Relaxed structures: Fm-3m Au(110) on I4/mmm Ba2ZnN2(110)

6 cells of Au(110) on 2 of Ba2ZnN2(110), with [1-10] along [1-10]; the film is strained by +4.7% and +0.8% in the plane and −3.0% along its normal. The learned potential PET-MAD placed the film on the substrate, for up to three pairs of terminations. DFT then relaxed up to 6 Å on each side of the interface, with the rest of the substrate held and the rest of the film rigid, and the same atoms of each slab alone.

The interface (Au48Ba32N32Zn16), relaxed in r2SCAN+rVV10:
128
Lattice="5.863 0 0 0 12.9142 0 0 0 46.08" pbc="T T F"
Ba 0 2.092 6.715
Ba 2.933 4.366 6.715
Zn 5.853 6.453 6.742
Ba 2.932 8.55 6.715
Ba 0.001 10.823 6.715
Zn 2.921 12.91 6.742
N 2.927 1.811 6.854
N 5.839 4.637 6.858
N 5.858 8.268 6.854
N 2.908 11.095 6.858
Zn 5.858 0 9.538
N 5.857 1.819 9.531
N 2.921 4.638 9.532
Zn 2.926 6.457 9.538
N 2.925 8.277 9.531
N 5.852 11.095 9.532
Ba 2.93 2.002 9.627
Ba 5.86 4.459 9.629
Ba 5.862 8.46 9.627
Ba 2.929 10.916 9.629
Zn 2.931 0 12.545
N 2.931 1.824 12.545
Ba 0 2.006 12.545
Ba 2.931 4.451 12.545
N 0 4.633 12.545
Zn 0 6.457 12.545
N 0 8.281 12.545
Ba 2.931 8.463 12.545
Ba 0 10.908 12.545
N 2.931 11.09 12.545
Zn 0 0 15.477
N 0 1.824 15.477
Ba 2.931 2.006 15.477
Ba 0 4.451 15.477
N 2.931 4.633 15.477
Zn 2.931 6.457 15.477
N 2.931 8.281 15.477
Ba 0 8.463 15.477
Ba 2.931 10.908 15.477
N 0 11.09 15.477
Zn 2.931 0 18.408
N 2.931 1.824 18.408
Ba 0 2.006 18.408
Ba 2.931 4.451 18.408
N 0 4.633 18.408
Zn 0 6.457 18.408
N 0 8.281 18.408
Ba 2.931 8.463 18.408
Ba 0 10.908 18.408
N 2.931 11.09 18.408
Zn 0 0 21.34
N 0 1.824 21.34
Ba 2.931 2.006 21.34
Ba 0 4.451 21.34
N 2.931 4.633 21.34
Zn 2.931 6.457 21.34
N 2.931 8.281 21.34
Ba 0 8.463 21.34
Ba 2.931 10.908 21.34
N 0 11.09 21.34
Ba 2.93 4.447 24.132
N 2.932 1.773 24.234
Ba 0 1.991 24.228
N 5.86 4.609 24.239
N 2.935 11.07 24.231
Zn 2.934 12.865 24.228
Zn 0.001 6.434 24.293
N 0.006 8.256 24.347
Ba 2.936 8.507 24.292
Ba 0.003 10.884 24.441
N 2.928 4.54 26.738
Ba 2.929 1.835 26.945
Zn 2.935 6.376 26.866
N 2.948 8.192 27.062
N 0.009 1.742 27.16
Ba 5.854 4.37 27.183
Ba 0.007 8.364 27.248
N 0.008 10.999 27.384
Zn 0.006 12.836 27.403
Ba 2.943 10.654 28.009
Au 2.914 4.56 28.871
Au 2.941 7.369 29.279
Au 0.028 1.882 29.455
Au 0.018 10.824 29.584
Au 0.075 6.456 29.825
Au 2.979 2.048 29.978
Au 1.531 12.826 30.913
Au 4.378 12.814 30.915
Au 1.444 8.833 31.01
Au 4.468 8.81 31.003
Au 1.435 4.259 31.102
Au 4.466 4.303 31.078
Au 2.927 6.573 32.079
Au 5.856 2.107 32.321
Au 2.946 10.833 32.392
Au 0.011 10.863 32.402
Au 5.852 6.566 32.541
Au 2.93 2.236 32.634
Au 1.445 0.057 33.815
Au 4.401 0.058 33.816
Au 1.477 8.683 33.838
Au 4.355 8.684 33.836
Au 1.441 4.441 33.863
Au 4.364 4.451 33.855
Au 2.905 2.247 35.271
Au 5.837 2.247 35.271
Au 2.905 6.552 35.271
Au 5.837 6.552 35.271
Au 2.905 10.857 35.271
Au 5.837 10.857 35.271
Au 1.44 0.093 36.605
Au 4.372 0.093 36.605
Au 1.44 4.397 36.605
Au 4.372 4.397 36.605
Au 1.44 8.702 36.605
Au 4.372 8.702 36.605
Au 2.904 2.241 38.22
Au 5.835 2.241 38.22
Au 2.904 6.545 38.22
Au 5.835 6.545 38.22
Au 2.904 10.85 38.22
Au 5.835 10.85 38.22
Au 1.438 0.089 39.347
Au 4.37 0.089 39.347
Au 1.438 4.393 39.347
Au 4.37 4.393 39.347
Au 1.438 8.698 39.347
Au 4.37 8.698 39.347

The strained slab of Fm-3m Au(110) alone (Au48), relaxed in r2SCAN+rVV10:
48
Lattice="5.863 0 0 0 12.9142 0 0 0 23.04" pbc="T T F"
Au 2.913 2.238 6.714
Au 5.845 2.238 6.714
Au 2.913 6.543 6.714
Au 5.845 6.543 6.714
Au 2.913 10.848 6.714
Au 5.845 10.848 6.714
Au 1.446 0.086 7.842
Au 4.378 0.086 7.842
Au 1.446 4.39 7.842
Au 4.378 4.39 7.842
Au 1.446 8.695 7.842
Au 4.378 8.695 7.842
Au 2.91 2.237 9.459
Au 5.842 2.237 9.459
Au 2.91 6.542 9.459
Au 5.842 6.542 9.459
Au 2.91 10.847 9.459
Au 5.842 10.847 9.459
Au 1.444 0.086 10.773
Au 4.376 0.086 10.773
Au 1.444 4.391 10.773
Au 4.376 4.391 10.773
Au 1.444 8.695 10.773
Au 4.376 8.695 10.773
Au 2.908 2.239 12.251
Au 5.84 2.239 12.251
Au 2.908 6.543 12.251
Au 5.84 6.543 12.251
Au 2.908 10.848 12.251
Au 5.84 10.848 12.251
Au 1.443 0.084 13.584
Au 4.375 0.084 13.584
Au 1.443 4.389 13.584
Au 4.375 4.389 13.584
Au 1.443 8.694 13.584
Au 4.375 8.694 13.584
Au 2.907 2.232 15.199
Au 5.838 2.232 15.199
Au 2.907 6.537 15.199
Au 5.838 6.537 15.199
Au 2.907 10.842 15.199
Au 5.838 10.842 15.199
Au 1.442 0.08 16.326
Au 4.373 0.08 16.326
Au 1.442 4.385 16.326
Au 4.373 4.385 16.326
Au 1.442 8.69 16.326
Au 4.373 8.69 16.326
